Relaxed structures: In0.1875Al0.125Ga0.6875As/In0.75Al0.1875Ga0.0625As0.75Sb0.25 on InP(001)

Each layer is strained to the substrate's lattice, and an alloy is one quasirandom cell.

Bulk In0.1875Al0.125Ga0.6875As, strained in its (001) plane (2 Al, 16 As, 11 Ga and 3 In atoms), relaxed in r2SCAN+rVV10:
32
Lattice="8.3226 0 0 0 8.3226 0 0 0 11.179" pbc="T T T"
In -0.001 0.002 0.701
In 4.163 0.002 0.697
Ga 4.163 4.161 0.688
Ga 8.321 4.161 0.692
As 2.068 4.162 2.07
As 6.254 4.164 2.072
As 2.082 0.001 2.264
As 6.241 0.002 2.264
Ga 2.065 2.132 3.519
Ga 6.258 2.133 3.52
Ga 2.064 6.192 3.518
Ga 6.257 6.193 3.518
As 4.161 2.186 4.838
As 4.161 6.138 4.836
As 0 2.093 4.92
As 8.321 6.229 4.918
Ga 0.001 4.163 6.282
Ga 4.161 4.163 6.277
Al 0.001 8.32 6.302
In 4.16 8.321 6.293
As 2.082 4.156 7.638
As 6.242 4.161 7.634
As 6.334 -0.001 7.766
As 1.985 8.32 7.771
Al 2.068 2.125 9.057
Ga 6.257 2.13 9.059
Ga 2.067 6.188 9.056
Ga 6.256 6.191 9.057
As 0.003 2.187 10.418
As 4.161 2.175 10.395
As 0 6.138 10.423
As 4.162 6.15 10.4

Bulk In0.75Al0.1875Ga0.0625As0.75Sb0.25, strained in its (001) plane (3 Al, 12 As, 1 Ga, 12 In and 4 Sb atoms), relaxed in r2SCAN+rVV10:
32
Lattice="8.3226 0 0 0 8.3226 0 0 0 12.5996" pbc="T T T"
In 0.031 4.179 0.613
Al 4.134 4.167 0.645
In 0.038 8.294 0.842
Al 4.133 8.299 0.844
Sb 6.168 4.181 2.267
As 2.178 8.213 2.349
As 6.154 8.297 2.251
Sb 2.162 4.272 2.371
In 2.052 1.974 3.888
In 6.28 1.984 3.898
In 6.203 6.339 3.989
Ga 2.128 6.366 3.97
As 0.113 6.305 5.397
As 0.013 2.03 5.49
As 4.055 6.408 5.527
Sb 4.158 1.969 5.632
In 0.103 4.189 6.965
In 4.062 4.299 7.064
In 0.01 8.301 7.112
Al 4.144 8.216 7.192
As 2.172 8.298 8.617
As 6.144 8.282 8.603
As 2.063 4.171 8.709
Sb 6.262 4.179 8.692
In 2.134 2.036 10.231
In 6.172 1.952 10.323
In 2.124 6.273 10.253
In 6.19 6.354 10.352
As 0.026 1.997 11.779
As 0.024 6.321 11.765
As 4.114 2.019 11.989
As 4.128 6.289 11.971

A superlattice of the two layers (7 Al, 41 As, 19 Ga, 22 In and 7 Sb atoms), relaxed in r2SCAN:
96
Lattice="8.3226 0 0 0 8.3226 0 0 0 35.6671" pbc="T T T"
Ga 0.018 4.196 0.598
In 0.021 8.301 0.69
Ga 4.144 4.276 0.761
In 4.144 8.203 0.834
As 2.031 4.197 2.092
As 6.29 4.221 2.057
As 2.042 8.31 2.335
As 6.282 8.296 2.294
Ga 2.054 2.15 3.534
Ga 6.269 2.151 3.494
Ga 2.027 6.191 3.583
Ga 6.296 6.194 3.572
As 4.17 2.197 4.83
As 8.314 2.104 4.933
As 4.165 6.14 4.852
As 8.319 6.231 4.997
In 4.163 0.009 6.304
Al 8.321 0.015 6.335
Ga 4.164 4.165 6.291
Ga 8.321 4.155 6.315
As 2.082 4.154 7.655
As 6.243 4.16 7.653
As 1.987 0.007 7.793
As 6.334 0.008 7.792
Al 2.061 2.133 9.078
Ga 6.263 2.14 9.08
Ga 2.06 6.185 9.075
Ga 6.264 6.187 9.075
As 4.161 2.19 10.385
As 4.164 6.145 10.398
As 0.002 2.205 10.455
As 8.321 6.131 10.465
In 4.169 0.014 11.833
In 8.316 0.011 11.899
Ga 4.164 4.159 11.864
Ga 8.32 4.162 11.947
As 2.116 4.159 13.291
As 6.207 4.156 13.302
As 2.112 0.011 13.404
As 6.212 0.019 13.428
Ga 2.118 2.096 14.712
Ga 6.202 2.104 14.75
Ga 2.13 6.234 14.683
Ga 6.194 6.23 14.692
As 0.005 6.248 15.926
As 0.018 2.079 16.015
As 4.158 6.26 16.139
As 4.136 2.065 16.187
In 0.045 4.205 17.502
Al 4.136 4.182 17.476
In 0.014 8.278 17.564
Al 4.154 8.3 17.61
As 6.163 8.292 19.028
Sb 6.158 4.19 19.099
As 2.166 8.207 19.086
Sb 2.186 4.284 19.213
In 2.055 1.947 20.662
In 6.282 1.971 20.688
Ga 2.13 6.397 20.763
In 6.205 6.355 20.792
As 0.116 6.312 22.192
As 0.02 2.026 22.272
As 4.055 6.42 22.32
Sb 4.155 1.963 22.414
In 0.105 4.185 23.749
In 4.062 4.299 23.845
In 0.009 8.306 23.899
Al 4.145 8.221 23.977
As 2.174 8.297 25.39
As 6.141 8.279 25.38
As 2.067 4.166 25.497
Sb 6.261 4.174 25.482
In 2.135 2.022 27.01
In 2.126 6.279 27.027
In 6.166 1.934 27.105
In 6.183 6.36 27.134
As 0.027 1.954 28.549
As 0.026 6.351 28.533
As 4.108 1.992 28.772
As 4.122 6.296 28.754
In 0.029 4.17 29.905
Al 4.132 4.154 29.987
In 0.049 8.284 30.266
Al 4.122 8.289 30.262
Sb 6.184 4.168 31.562
Sb 2.138 4.255 31.668
As 6.151 8.287 31.67
As 2.18 8.199 31.813
In 2.03 2.03 33.274
In 6.296 2.024 33.254
In 6.211 6.269 33.338
Ga 2.112 6.262 33.354
As 0.092 6.189 34.786
As 8.319 2.146 34.889
As 4.07 6.175 34.869
Sb 4.169 2.142 34.971
